Relaxed structures from a DFT study of Ga on Zr's site in HfZrO4 (P21)

They can include metastable forms and reference structures, such as a clean host or a free molecule. Learned potentials proposed many of the starting structures, and made any amorphous part.

A periodic cell (GaHf16O64Zr15, charge -1), relaxed in r2SCAN:
96
Lattice="-0.0046 0 10.5321 10.0993 0 5.2652 -0.0023 10.1551 5.266" pbc="T T T"
O 2.181 0.679 1.903
Ga 1.284 2.418 2.353
O 2.789 3.223 3.339
O 5.232 1.263 3.843
O 0.231 1.389 3.793
O 0.178 6.391 3.848
O 0.027 3.941 4.23
O 2.871 0.712 4.562
O 7.89 0.753 4.555
O 2.835 5.82 4.569
Hf 3.818 2.529 5.063
Hf 1.174 0.037 5.406
Hf 6.217 0.002 5.429
Hf 1.157 5.084 5.446
O 2.189 3.286 5.984
O 7.267 3.306 5.975
O 2.203 8.351 5.956
O 9.917 1.242 6.432
O 4.844 1.272 6.447
O 4.851 6.349 6.452
O 4.86 3.812 6.675
O 2.159 0.716 7.176
O 7.219 0.727 7.168
O 2.152 5.797 7.209
O 7.199 5.773 7.191
Zr 6.218 2.55 7.727
Zr 1.175 7.628 7.731
Zr 6.244 7.602 7.736
Zr 1.184 2.548 7.756
Zr 8.956 0.063 8.041
Zr 3.87 10.148 8.049
Zr 3.866 0.008 8.051
Zr 8.947 5.046 8.075
Zr 3.852 5.083 8.069
O 7.893 3.244 8.62
O 2.881 3.255 8.623
O 2.892 8.307 8.6
O 7.933 8.354 8.602
O 0.171 1.282 9.118
O 5.24 1.262 9.115
O 5.208 6.346 9.116
O 0.173 6.368 9.131
O 5.231 3.81 9.347
O 0.196 8.935 9.317
O 5.24 8.876 9.34
O 0.168 3.82 9.395
O 7.93 0.728 9.814
O 2.845 0.751 9.812
O 7.861 5.871 9.82
O 2.836 5.806 9.852
Hf 3.876 2.535 10.378
Hf 8.927 2.556 10.363
Hf 3.863 7.608 10.368
Hf 8.918 7.625 10.352
Hf 6.223 5.084 10.698
Hf 1.177 5.045 10.756
O 7.258 3.302 11.247
O 2.193 8.383 11.217
O 7.246 8.365 11.231
O 2.229 3.276 11.251
O 4.867 1.262 11.713
O 9.91 1.28 11.712
O 4.853 6.342 11.718
O 9.889 6.353 11.727
O 4.868 8.883 11.942
O 9.916 8.885 11.927
O 4.876 3.802 11.951
O 9.931 3.809 12.03
O 7.219 0.724 12.431
O 2.161 5.836 12.456
O 7.207 5.787 12.456
Zr 6.236 2.549 13.005
Zr 1.166 7.645 12.988
Zr 6.239 7.615 13.004
Zr 8.913 0.021 13.322
Zr 3.812 5.04 13.325
Zr 8.909 5.089 13.351
O 7.916 3.262 13.906
O 2.875 8.34 13.873
O 7.945 8.338 13.867
O 5.201 6.332 14.373
O 5.191 3.796 14.607
O 0.184 8.909 14.585
O 5.242 8.881 14.598
O 7.87 5.848 15.098
Hf 3.87 7.607 15.615
Hf 8.928 7.633 15.614
Hf 8.935 2.534 15.669
Hf 6.207 5.075 15.968
Hf 6.239 10.149 15.953
Hf 1.177 10.152 15.956
O 7.253 8.359 16.496
O 9.884 6.334 16.992
O 4.878 8.879 17.198
O 9.906 8.898 17.181
O 9.997 3.754 17.309

A periodic cell (GaHf16O64Zr15, charge +1), relaxed in r2SCAN:
96
Lattice="-0.0046 0 10.5321 10.0993 0 5.2652 -0.0023 10.1551 5.266" pbc="T T T"
O 2.109 0.7 1.922
Ga 0.91 2.293 2.427
Zr 3.836 0.016 2.788
O 0.165 1.308 3.847
O 5.235 1.265 3.891
O 0.192 6.371 3.856
O 0.141 3.852 4.149
O 2.823 0.849 4.518
O 2.833 5.788 4.493
O 7.911 0.748 4.566
Hf 3.937 2.447 5.25
Hf 1.176 0.035 5.42
Hf 1.167 5.089 5.426
O 2.237 3.299 5.907
O 7.224 3.258 5.952
O 2.208 8.349 5.967
O 4.893 1.23 6.506
O 9.864 1.242 6.459
O 4.849 6.317 6.457
O 4.874 3.77 6.731
O 7.209 0.683 7.199
O 2.216 0.776 7.163
O 7.197 5.744 7.186
O 2.173 5.8 7.181
Zr 1.182 7.628 7.738
Zr 6.284 2.534 7.76
Zr 1.19 2.556 7.752
Zr 6.239 7.596 7.752
Zr 3.856 5.091 8.09
Zr 8.957 5.053 8.076
O 7.965 3.228 8.608
O 7.929 8.344 8.62
O 2.871 8.361 8.627
O 2.852 3.285 8.74
O 0.188 1.294 9.126
O 5.253 1.255 9.146
O 5.214 6.339 9.138
O 0.17 6.362 9.149
O 5.287 3.798 9.338
O 0.19 8.907 9.345
O 5.227 8.881 9.349
O 0.199 3.822 9.383
O 7.908 0.723 9.847
O 2.854 0.768 9.837
O 7.903 5.829 9.815
O 2.812 5.859 9.819
Hf 4.005 2.501 10.34
Hf 8.94 2.55 10.387
Hf 3.853 7.631 10.367
Hf 8.94 7.615 10.359
Hf 1.12 5.147 10.723
Hf 6.256 5.081 10.706
Hf 6.257 10.116 10.695
O 7.27 3.29 11.25
O 7.263 8.346 11.242
O 2.218 8.45 11.244
O 2.393 3.418 11.383
O 9.929 1.281 11.735
O 9.897 6.346 11.738
O 4.858 6.355 11.73
O 4.863 1.257 11.753
O 4.917 3.821 11.941
O 9.921 8.873 11.94
O 9.944 3.807 11.998
O 4.877 8.875 11.956
O 2.18 5.928 12.384
O 7.215 0.73 12.463
O 7.211 5.796 12.455
O 2.524 3.334 12.891
Zr 6.226 2.539 13.02
Zr 6.241 7.627 13.013
Zr 1.171 7.663 13.002
Zr 3.867 5.175 13.238
Zr 8.918 0.014 13.336
Zr 8.908 5.098 13.342
Zr 8.9 10.14 13.338
Zr 3.866 10.13 13.354
O 7.889 3.29 13.915
O 2.883 8.34 13.896
O 7.94 8.317 13.894
O 5.239 6.335 14.384
O 4.974 3.786 14.594
O 0.187 8.907 14.599
O 5.239 8.873 14.625
O 7.878 5.819 15.112
Hf 8.927 2.548 15.636
Hf 3.874 7.591 15.64
Hf 8.915 7.63 15.638
Hf 6.204 5.052 15.974
Hf 1.186 10.148 15.976
Hf 6.244 10.124 15.995
O 7.249 8.351 16.522
O 9.875 6.351 17.012
O 9.992 3.752 17.232
O 4.863 8.864 17.225
O 9.912 8.903 17.198

A periodic cell (GaHf16O64Zr15, atomic moments summing to 0.9 μB), relaxed in r2SCAN:
96
Lattice="-0.0046 0 10.5321 10.0993 0 5.2652 -0.0023 10.1551 5.266" pbc="T T T"
O 2.162 0.701 1.916
Ga 1.168 2.361 2.339
O 2.651 3.244 3.296
O 5.225 1.268 3.833
O 0.22 1.383 3.786
O 0.183 6.391 3.854
O 0.029 3.935 4.233
O 7.892 0.754 4.548
O 2.841 5.812 4.547
O 2.875 0.722 4.556
Hf 3.886 2.489 5.095
Hf 1.181 0.036 5.402
Hf 1.149 5.107 5.436
O 2.217 3.289 5.905
O 7.257 3.299 5.967
O 2.204 8.351 5.963
O 9.912 1.242 6.426
O 4.86 1.264 6.444
O 4.847 6.34 6.459
O 4.856 3.796 6.685
O 2.17 0.73 7.17
O 7.218 0.723 7.168
O 2.151 5.792 7.199
O 7.196 5.768 7.193
Zr 6.233 2.549 7.731
Zr 1.173 7.629 7.737
Zr 6.246 7.598 7.741
Zr 1.171 2.538 7.753
Zr 8.947 0.051 8.043
Zr 3.86 10.142 8.041
Zr 8.951 5.047 8.079
Zr 3.85 5.09 8.073
O 7.905 3.244 8.615
O 2.861 3.258 8.641
O 2.893 8.307 8.602
O 7.935 8.357 8.603
O 0.172 1.283 9.106
O 5.238 1.262 9.113
O 5.206 6.345 9.124
O 0.176 6.362 9.141
O 5.238 3.808 9.349
O 0.198 8.933 9.317
O 5.238 8.88 9.337
O 0.184 3.809 9.412
O 7.927 0.73 9.814
O 2.846 0.754 9.816
O 7.863 5.872 9.819
O 2.833 5.805 9.851
Hf 8.922 7.628 10.35
Hf 3.918 2.517 10.362
Hf 8.929 2.555 10.36
Hf 3.861 7.616 10.366
Hf 6.23 5.089 10.702
Hf 6.231 10.141 10.691
Hf 1.164 5.067 10.759
O 7.256 3.307 11.245
O 2.197 8.389 11.224
O 7.25 8.364 11.232
O 2.257 3.259 11.317
O 4.873 1.256 11.709
O 9.919 1.284 11.706
O 4.853 6.348 11.73
O 9.885 6.356 11.732
O 4.872 8.883 11.943
O 9.919 8.885 11.927
O 4.853 3.798 11.963
O 9.949 3.813 12.034
O 7.222 0.733 12.432
O 2.169 5.844 12.446
O 7.205 5.791 12.462
Zr 6.24 2.549 12.999
Zr 6.249 7.63 13.007
Zr 1.167 7.653 12.992
Zr 8.913 0.016 13.315
Zr 3.846 5.115 13.308
Zr 3.86 10.154 13.319
Zr 8.908 5.093 13.354
O 7.918 3.269 13.901
O 2.881 8.34 13.878
O 7.949 8.339 13.873
O 5.214 6.344 14.381
O 5.147 3.8 14.598
O 0.189 8.911 14.583
O 5.242 8.881 14.601
O 7.872 5.842 15.103
Hf 3.875 7.61 15.626
Hf 8.928 7.633 15.617
Hf 8.928 2.533 15.659
Hf 6.207 5.072 15.975
Hf 1.182 10.146 15.959
Hf 6.246 10.139 15.957
O 7.256 8.358 16.502
O 9.888 6.335 16.997
O 4.879 8.872 17.201
O 9.912 8.898 17.181
O 10.004 3.747 17.313

A periodic cell (GaHf16O64Zr15, charge -3), relaxed in r2SCAN:
96
Lattice="-0.0046 0 10.5321 10.0993 0 5.2652 -0.0023 10.1551 5.266" pbc="T T T"
O 2.164 0.387 1.912
Ga 1.313 2.508 2.542
O 3.125 3.281 3.371
O 5.256 1.283 3.898
O 0.206 6.387 3.859
O 0.097 1.196 4.022
O 7.87 0.719 4.547
O 2.861 0.733 4.58
O 2.869 5.796 4.582
Hf 3.899 2.567 5.085
Hf 1.143 0.043 5.434
Hf 1.165 5.08 5.441
Hf 6.221 0.011 5.456
O 2.178 3.253 5.934
O 2.144 8.22 5.907
O 7.191 3.207 5.956
O 9.787 1.172 6.42
O 4.837 1.263 6.49
O 4.861 6.346 6.47
O 4.859 3.82 6.659
O 2.136 0.687 7.2
O 7.177 0.676 7.211
O 2.144 5.748 7.215
O 7.216 5.767 7.214
Zr 6.23 2.533 7.734
Zr 1.198 7.625 7.733
Zr 6.245 7.613 7.742
Zr 1.196 2.557 7.758
Zr 3.853 0.021 8.077
Zr 8.954 0.048 8.073
Zr 8.971 5.038 8.062
Zr 3.865 5.089 8.074
Zr 3.858 10.153 8.091
O 2.962 3.213 8.539
O 7.924 3.22 8.596
O 2.933 8.268 8.596
O 7.947 8.33 8.597
O 5.214 1.268 9.138
O 0.17 6.345 9.129
O 5.234 6.35 9.123
O 0.183 1.289 9.155
O 0.263 3.809 9.294
O 5.263 3.826 9.336
O 0.229 8.857 9.32
O 5.252 8.885 9.348
O 10.094 3.944 9.508
O 2.826 0.756 9.84
O 7.815 0.751 9.827
O 2.843 5.85 9.812
O 7.877 5.869 9.826
Hf 8.929 2.531 10.379
Hf 3.882 2.56 10.37
Hf 3.866 7.607 10.368
Hf 8.929 7.616 10.357
Hf 1.142 0.001 10.744
Hf 6.195 0.004 10.715
Hf 1.166 5.059 10.74
Hf 6.242 5.089 10.707
O 2.313 3.433 11.11
O 7.246 8.35 11.23
O 2.197 8.37 11.222
O 7.27 3.303 11.258
O 9.891 6.334 11.732
O 4.886 6.36 11.711
O 4.834 1.282 11.759
O 9.875 1.302 11.812
O 4.927 3.825 11.935
O 9.902 8.842 11.943
O 9.946 3.81 12.002
O 4.861 8.887 11.954
O 7.186 0.703 12.458
O 2.174 5.842 12.462
O 7.221 5.794 12.474
Zr 6.238 2.562 13.029
Zr 6.239 7.632 13.007
Zr 1.169 7.665 12.988
Zr 3.853 5.056 13.333
Zr 8.937 5.072 13.336
Zr 8.908 0.047 13.356
O 7.98 3.23 13.882
O 2.897 8.331 13.873
O 7.945 8.333 13.879
O 5.231 6.361 14.395
O 5.378 3.833 14.603
O 0.177 8.912 14.59
O 5.237 8.895 14.605
O 7.904 5.827 15.113
Hf 3.867 7.596 15.622
Hf 8.934 7.627 15.623
Hf 8.959 2.56 15.666
Hf 6.245 5.074 15.988
O 7.239 8.343 16.495
O 9.693 3.967 16.988
O 9.929 6.435 17.02
O 4.851 8.87 17.207
O 9.898 8.937 17.183

A periodic cell (GaHf16O64Zr15, charge -2, atomic moments summing to 0.8 μB), relaxed in r2SCAN:
96
Lattice="-0.0046 0 10.5321 10.0993 0 5.2652 -0.0023 10.1551 5.266" pbc="T T T"
O 2.179 0.626 1.922
Ga 1.414 2.413 2.46
O 2.98 3.219 3.343
O 0.186 1.265 3.935
O 5.249 1.269 3.867
O 0.194 6.39 3.853
O 0.037 3.929 4.193
O 2.876 0.716 4.578
O 7.886 0.729 4.555
O 2.851 5.801 4.572
Hf 3.872 2.541 5.083
Hf 1.153 0.043 5.426
Hf 6.229 0.003 5.448
Hf 1.151 5.083 5.434
O 7.196 3.235 5.948
O 2.185 3.268 5.952
O 2.187 8.32 5.95
O 9.864 1.234 6.445
O 4.844 1.262 6.472
O 4.854 6.347 6.458
O 4.852 3.814 6.671
O 2.145 0.707 7.194
O 7.199 0.7 7.196
O 2.146 5.778 7.205
O 7.203 5.77 7.195
Zr 6.223 2.541 7.728
Zr 1.181 2.561 7.747
Zr 1.183 7.623 7.735
Zr 6.247 7.607 7.738
Zr 3.858 0.012 8.065
Zr 8.966 0.064 8.065
Zr 8.961 5.045 8.051
Zr 3.855 5.088 8.07
Zr 3.88 10.153 8.074
O 2.917 3.235 8.587
O 7.915 3.235 8.599
O 2.907 8.3 8.595
O 7.946 8.342 8.595
O 0.181 1.291 9.143
O 5.224 1.264 9.127
O 5.217 6.348 9.114
O 0.164 6.354 9.125
O 0.233 3.817 9.302
O 5.243 3.818 9.34
O 0.213 8.888 9.321
O 5.25 8.879 9.346
O 2.838 0.747 9.831
O 7.88 0.739 9.825
O 2.837 5.817 9.831
O 7.869 5.87 9.821
Hf 8.924 7.624 10.348
Hf 3.869 2.548 10.37
Hf 8.944 2.548 10.352
Hf 3.864 7.606 10.365
Hf 1.153 0.018 10.724
Hf 6.221 0.001 10.701
Hf 1.153 5.045 10.746
Hf 6.234 5.083 10.7
O 2.231 3.316 11.214
O 7.265 3.297 11.245
O 2.2 8.37 11.224
O 7.251 8.356 11.232
O 4.853 1.274 11.733
O 4.866 6.349 11.712
O 9.891 6.353 11.725
O 9.887 1.299 11.77
O 4.893 3.811 11.94
O 9.921 8.876 11.94
O 9.933 3.818 11.984
O 4.867 8.88 11.951
O 7.198 0.711 12.452
O 2.161 5.819 12.46
O 7.208 5.79 12.464
Zr 6.243 2.556 13.011
Zr 6.239 7.623 13.007
Zr 1.167 7.659 12.983
Zr 8.914 0.042 13.344
Zr 3.836 5.05 13.328
Zr 8.923 5.084 13.335
O 7.953 3.253 13.884
O 2.89 8.329 13.873
O 7.945 8.335 13.869
O 5.216 6.345 14.384
O 5.272 3.813 14.601
O 0.185 8.918 14.591
O 5.239 8.887 14.606
O 7.887 5.829 15.103
Hf 3.868 7.603 15.618
Hf 8.929 7.63 15.614
Hf 8.952 2.566 15.666
Hf 6.224 5.069 15.976
O 7.245 8.35 16.493
O 9.749 3.915 17.046
O 9.921 6.412 17.004
O 4.87 8.877 17.207
O 9.905 8.928 17.184

A periodic cell (GaHf32O128Zr31, charge -1), relaxed in r2SCAN:
192
Lattice="10.1016 -10.1551 -0.0009 -10.1016 -10.1551 0.0009 -10.097 0 -10.5312" pbc="T T T"
Hf -19.02 -10.15 -10.365
Hf -13.97 -10.157 -10.361
Hf -3.871 -10.154 -10.355
Hf -8.925 -10.146 -10.36
Hf -13.984 -5.071 -10.35
Hf -8.914 -15.274 -10.308
Hf -13.965 -15.224 -10.342
Hf -8.924 -5.068 -10.35
O -7.87 -17.043 -9.814
O -12.942 -11.956 -9.831
O -2.854 -11.955 -9.831
O -7.894 -11.932 -9.832
O -12.947 -6.869 -9.818
O -7.893 -6.869 -9.819
O -2.821 -6.857 -9.819
O -7.894 -1.8 -9.83
O -0.183 -8.91 -9.362
O -10.298 -13.982 -9.33
O -5.246 -13.963 -9.331
O -15.335 -8.884 -9.338
O -10.292 -8.875 -9.326
O -5.245 -8.883 -9.332
O -10.297 -3.799 -9.324
O -5.244 -3.803 -9.328
O -5.221 -16.502 -9.112
O -15.319 -11.427 -9.124
O -10.284 -11.419 -9.129
O -5.228 -11.421 -9.116
O -0.179 -11.423 -9.128
O -10.28 -6.337 -9.106
O -5.225 -6.343 -9.121
O -10.187 -16.559 -9.023
O -7.929 -19.614 -8.618
O -12.985 -14.53 -8.595
O -7.932 -14.477 -8.607
O -2.892 -14.522 -8.602
O -12.987 -9.441 -8.611
O -7.942 -9.441 -8.604
O -2.881 -9.435 -8.613
O -7.947 -4.367 -8.596
Ga -8.81 -17.886 -8.169
Zr -13.95 -12.699 -8.055
Zr -8.922 -12.669 -8.061
Zr -13.971 -7.608 -8.055
Zr -8.915 -7.598 -8.055
Zr -3.863 -7.604 -8.058
Zr -8.917 -2.517 -8.064
Zr -3.862 -12.687 -8.049
Zr -11.239 -15.265 -7.715
Zr -6.289 -15.268 -7.727
Zr -16.336 -10.151 -7.743
Zr -11.283 -10.133 -7.727
Zr -6.23 -10.144 -7.729
Zr -1.135 -10.081 -7.746
Zr -11.287 -5.053 -7.722
Zr -6.232 -5.064 -7.727
O -7.32 -17.083 -7.188
O -12.258 -11.958 -7.184
O -7.215 -11.969 -7.18
O -2.149 -11.969 -7.195
O -12.269 -6.891 -7.176
O -7.207 -6.905 -7.181
O -2.191 -6.908 -7.173
O -7.202 -1.839 -7.192
O -4.889 -13.974 -6.675
O -9.918 -13.916 -6.673
O -14.976 -8.885 -6.679
O -9.922 -8.863 -6.663
O -4.861 -8.881 -6.666
O 0.242 -8.759 -6.733
O -9.922 -3.779 -6.662
O -4.881 -3.802 -6.668
O -4.903 -16.512 -6.457
O -14.951 -11.423 -6.456
O -9.908 -11.393 -6.46
O -4.851 -11.42 -6.458
O 0.201 -11.369 -6.476
O -9.912 -6.324 -6.452
O -4.863 -6.336 -6.452
O 0.045 -6.216 -6.305
O -7.263 -14.484 -5.955
O -2.214 -14.472 -5.963
O -12.31 -9.394 -5.965
O -7.251 -9.402 -5.965
O -2.166 -9.419 -5.975
O 2.877 -9.446 -5.957
O -7.256 -4.332 -5.959
O -2.224 -4.291 -5.966
Hf -6.283 -17.778 -5.462
Hf -11.279 -12.683 -5.437
Hf -6.227 -12.693 -5.439
Hf -1.172 -12.664 -5.447
Hf -11.278 -7.602 -5.427
Hf -6.222 -7.606 -5.424
Hf -1.158 -7.592 -5.43
Hf -6.228 -2.527 -5.431
Hf -8.942 -15.221 -5.077
Hf -3.896 -15.23 -5.1
Hf -13.99 -10.14 -5.095
Hf -8.926 -10.143 -5.09
Hf -3.857 -10.145 -5.103
Hf 1.177 -10.116 -5.114
Hf -8.931 -5.062 -5.085
Hf -3.87 -5.064 -5.094
O -2.854 -17.019 -4.565
O -7.896 -11.942 -4.559
O -2.845 -11.944 -4.563
O 2.194 -11.942 -4.571
O -7.902 -6.866 -4.562
O -2.845 -6.853 -4.551
O -2.848 -1.779 -4.556
O 2.189 -6.866 -4.541
O -5.245 -13.948 -4.066
O -0.202 -13.945 -4.069
O -10.298 -8.871 -4.066
O -5.236 -8.876 -4.07
O -0.187 -8.869 -4.074
O 4.846 -8.867 -4.072
O -5.247 -3.795 -4.064
O -0.204 -3.792 -4.056
O -5.237 -16.488 -3.855
O -10.28 -11.408 -3.857
O -5.222 -11.415 -3.861
O -0.181 -11.406 -3.871
O 4.867 -11.411 -3.859
O -5.237 -6.336 -3.85
O -0.179 -16.489 -3.849
O -0.171 -6.34 -3.778
O -2.898 -19.591 -3.343
O -7.942 -14.507 -3.315
O -2.9 -14.526 -3.343
O 2.155 -14.516 -3.34
O -7.939 -9.432 -3.343
O -2.884 -9.438 -3.349
O 2.158 -9.442 -3.342
O -2.899 -4.361 -3.33
Zr -3.873 -17.751 -2.794
Zr -8.919 -12.675 -2.79
Zr -3.863 -12.683 -2.796
Zr 1.177 -12.676 -2.798
Zr -8.92 -7.599 -2.788
Zr -3.867 -7.596 -2.796
Zr 1.186 -7.602 -2.773
Zr -3.87 -2.521 -2.795
Zr -6.233 -15.217 -2.462
Zr -1.19 -15.222 -2.456
Zr -11.292 -10.138 -2.465
Zr -6.227 -10.142 -2.47
Zr -1.18 -10.14 -2.471
Zr 3.865 -10.139 -2.469
Zr -6.24 -5.061 -2.455
Zr -1.189 -5.061 -2.451
O -2.158 -17.066 -1.915
O -7.206 -11.979 -1.918
O -2.152 -11.983 -1.923
O 2.893 -11.988 -1.922
O -7.214 -6.901 -1.916
O -2.167 -6.902 -1.903
O 2.896 -6.896 -1.907
O -2.16 -1.827 -1.917
O -4.87 -13.954 -1.399
O 0.178 -13.959 -1.405
O -9.922 -8.879 -1.413
O -4.862 -8.884 -1.411
O 0.175 -8.88 -1.398
O 5.228 -8.877 -1.401
O -4.874 -3.799 -1.401
O 0.18 -3.799 -1.391
O -4.851 -16.491 -1.185
O 0.181 -16.495 -1.163
O -9.91 -11.416 -1.198
O -4.852 -11.418 -1.199
O 0.196 -11.415 -1.199
O 5.239 -11.416 -1.192
O -4.861 -6.339 -1.189
O 0.189 -6.34 -1.162
O -2.208 -14.483 -0.701
O 2.843 -14.501 -0.686
O -7.248 -9.409 -0.709
O -2.202 -9.413 -0.699
O 2.842 -9.4 -0.701
O 7.898 -9.412 -0.699
O -2.208 -4.328 -0.684
O 2.852 -4.332 -0.683
Hf -6.219 -12.689 -0.165
Hf -1.165 -12.699 -0.167
Hf 3.872 -12.697 -0.159
Hf -6.227 -7.617 -0.158
Hf -1.181 -7.611 -0.157
Hf 3.881 -7.606 -0.164
Hf -1.177 -2.528 -0.16
Hf -1.153 -17.776 -0.135

A periodic cell (GaHf32O128Zr31, charge +1), relaxed in r2SCAN:
192
Lattice="10.1016 -10.1551 -0.0009 -10.1016 -10.1551 0.0009 -10.097 0 -10.5312" pbc="T T T"
Hf -8.973 -15.161 -10.35
Hf -19.006 -10.162 -10.366
Hf -13.954 -10.175 -10.357
Hf -8.93 -10.132 -10.372
Hf -3.877 -10.147 -10.366
Hf -13.943 -5.071 -10.369
Hf -8.925 -5.068 -10.36
Hf -13.971 -15.223 -10.348
O -12.953 -11.955 -9.832
O -7.904 -11.901 -9.844
O -2.84 -11.943 -9.833
O -12.937 -6.881 -9.836
O -7.894 -6.866 -9.833
O -2.829 -6.86 -9.828
O -7.888 -1.795 -9.834
O -7.694 -16.893 -9.679
O -10.324 -13.958 -9.336
O -5.238 -13.947 -9.344
O -15.335 -8.889 -9.324
O -10.294 -8.869 -9.339
O -5.255 -8.873 -9.339
O -0.239 -8.912 -9.345
O -10.294 -3.801 -9.333
O -5.244 -3.8 -9.334
O -10.191 -16.553 -9.108
O -5.175 -16.482 -9.138
O -15.329 -11.42 -9.123
O -10.295 -11.408 -9.143
O -5.233 -11.416 -9.128
O -0.18 -11.431 -9.134
O -10.284 -6.336 -9.116
O -5.23 -6.339 -9.123
O -7.919 -14.386 -8.684
O -7.992 -19.61 -8.618
O -12.99 -14.53 -8.602
O -2.887 -14.51 -8.622
O -2.92 -9.458 -8.606
O -12.99 -9.434 -8.609
O -7.948 -9.435 -8.61
O -7.941 -4.359 -8.608
O -7.58 -16.977 -8.183
Ga -9.198 -18.016 -8.12
Zr -13.966 -12.692 -8.054
Zr -3.857 -12.666 -8.072
Zr -8.925 -12.643 -8.071
Zr -13.97 -7.619 -8.059
Zr -8.917 -7.597 -8.064
Zr -3.876 -7.602 -8.061
Zr -8.921 -2.522 -8.065
Zr -6.229 -15.128 -7.839
Zr -16.372 -10.14 -7.753
Zr -11.258 -15.263 -7.732
Zr -1.217 -10.164 -7.741
Zr -11.279 -10.135 -7.735
Zr -6.237 -10.136 -7.737
Zr -11.288 -5.053 -7.729
Zr -6.238 -5.064 -7.731
O -12.267 -11.961 -7.187
O -7.207 -11.973 -7.194
O -2.156 -11.995 -7.188
O -12.319 -6.865 -7.159
O -7.219 -6.894 -7.171
O -2.168 -6.922 -7.196
O -7.223 -1.803 -7.177
O -4.858 -13.97 -6.698
O -9.92 -13.939 -6.693
O -14.974 -8.883 -6.651
O -9.928 -8.864 -6.67
O -4.873 -8.879 -6.668
O 0.159 -8.846 -6.702
O -9.929 -3.793 -6.666
O -4.88 -3.8 -6.667
O -5.128 -16.519 -6.486
O -14.968 -11.417 -6.459
O -9.906 -11.399 -6.47
O -4.858 -11.425 -6.467
O 0.186 -11.401 -6.465
O -9.924 -6.335 -6.454
O -4.86 -6.338 -6.457
O 0.125 -6.3 -6.404
O -7.268 -14.515 -6.054
O -2.219 -14.489 -5.962
O -12.296 -9.404 -5.969
O -7.258 -9.401 -5.966
O -2.199 -9.424 -5.971
O 2.829 -9.325 -6.017
O -7.264 -4.32 -5.966
O -2.208 -4.323 -5.979
Hf -11.27 -12.694 -5.45
Hf -6.231 -12.703 -5.453
Hf -1.175 -12.688 -5.432
Hf -11.276 -7.61 -5.426
Hf -6.223 -7.61 -5.429
Hf -1.171 -7.598 -5.438
Hf -6.222 -2.531 -5.43
Hf -6.162 -17.865 -5.293
Hf -3.902 -15.258 -5.119
Hf -8.939 -15.219 -5.131
Hf -13.943 -10.187 -5.1
Hf -3.878 -10.156 -5.101
Hf -8.928 -10.143 -5.093
Hf 1.176 -10.134 -5.121
Hf -8.929 -5.07 -5.092
Hf -3.877 -5.062 -5.099
O 2.227 -6.863 -4.693
O -2.887 -17.05 -4.59
O -7.895 -11.953 -4.578
O -2.848 -11.949 -4.567
O 2.212 -11.914 -4.565
O -2.846 -6.854 -4.569
O -2.843 -1.807 -4.567
O -7.889 -6.86 -4.527
O -5.251 -13.982 -4.097
O -0.198 -13.95 -4.062
O -10.289 -8.867 -4.06
O -5.243 -8.884 -4.065
O -0.176 -8.877 -4.091
O -5.25 -3.801 -4.062
O -0.198 -3.799 -4.076
O 4.898 -8.916 -4.027
O -10.275 -11.415 -3.866
O -5.235 -11.435 -3.868
O -0.175 -11.409 -3.87
O 4.879 -11.425 -3.854
O -5.245 -6.345 -3.852
O -5.211 -16.524 -3.825
O -0.188 -16.492 -3.849
O -0.15 -6.342 -3.84
O -7.93 -14.522 -3.369
O -2.907 -14.544 -3.37
O -2.885 -9.436 -3.358
O 2.203 -9.403 -3.392
O -2.871 -19.604 -3.345
O 2.156 -14.508 -3.347
O -7.937 -9.435 -3.336
O -2.894 -4.372 -3.34
Zr -3.833 -17.769 -2.759
Zr -8.915 -12.688 -2.809
Zr -3.867 -12.694 -2.813
Zr 1.181 -12.669 -2.808
Zr -8.919 -7.599 -2.785
Zr -3.843 -7.594 -2.827
Zr 1.191 -7.6 -2.811
Zr -3.864 -2.537 -2.79
Zr -6.235 -15.217 -2.468
Zr -1.191 -15.203 -2.471
Zr -6.231 -10.159 -2.477
Zr -11.273 -10.147 -2.46
Zr -1.182 -10.138 -2.482
Zr -6.243 -5.055 -2.457
Zr -1.17 -5.064 -2.476
Zr 3.869 -10.157 -2.45
O 2.901 -6.904 -1.953
O -2.132 -17.049 -1.93
O -7.21 -11.979 -1.925
O -2.162 -11.985 -1.934
O 2.886 -11.972 -1.925
O -2.142 -6.91 -1.931
O -2.159 -1.824 -1.92
O -7.246 -6.877 -1.798
O -4.871 -13.956 -1.413
O 0.177 -13.941 -1.398
O -9.912 -8.873 -1.395
O -4.841 -8.884 -1.408
O 0.189 -8.867 -1.433
O 5.232 -8.885 -1.399
O -4.879 -3.807 -1.399
O 0.189 -3.8 -1.41
O -4.847 -16.498 -1.185
O 0.217 -16.483 -1.169
O -9.902 -11.42 -1.204
O -4.852 -11.418 -1.204
O 0.192 -11.404 -1.212
O 5.238 -11.424 -1.192
O -4.815 -6.341 -1.225
O 0.204 -6.335 -1.192
O -2.208 -14.479 -0.714
O 2.825 -14.462 -0.715
O -7.234 -9.392 -0.7
O -2.187 -9.425 -0.701
O 2.84 -9.396 -0.716
O 7.891 -9.392 -0.708
O -2.188 -4.332 -0.708
O 2.849 -4.335 -0.708
Hf -1.168 -17.758 -0.167
Hf -6.217 -12.692 -0.172
Hf -1.184 -12.67 -0.182
Hf 3.853 -12.679 -0.171
Hf -6.094 -7.648 -0.214
Hf -1.166 -7.607 -0.177
Hf 3.877 -7.604 -0.172
Hf -1.165 -2.531 -0.173
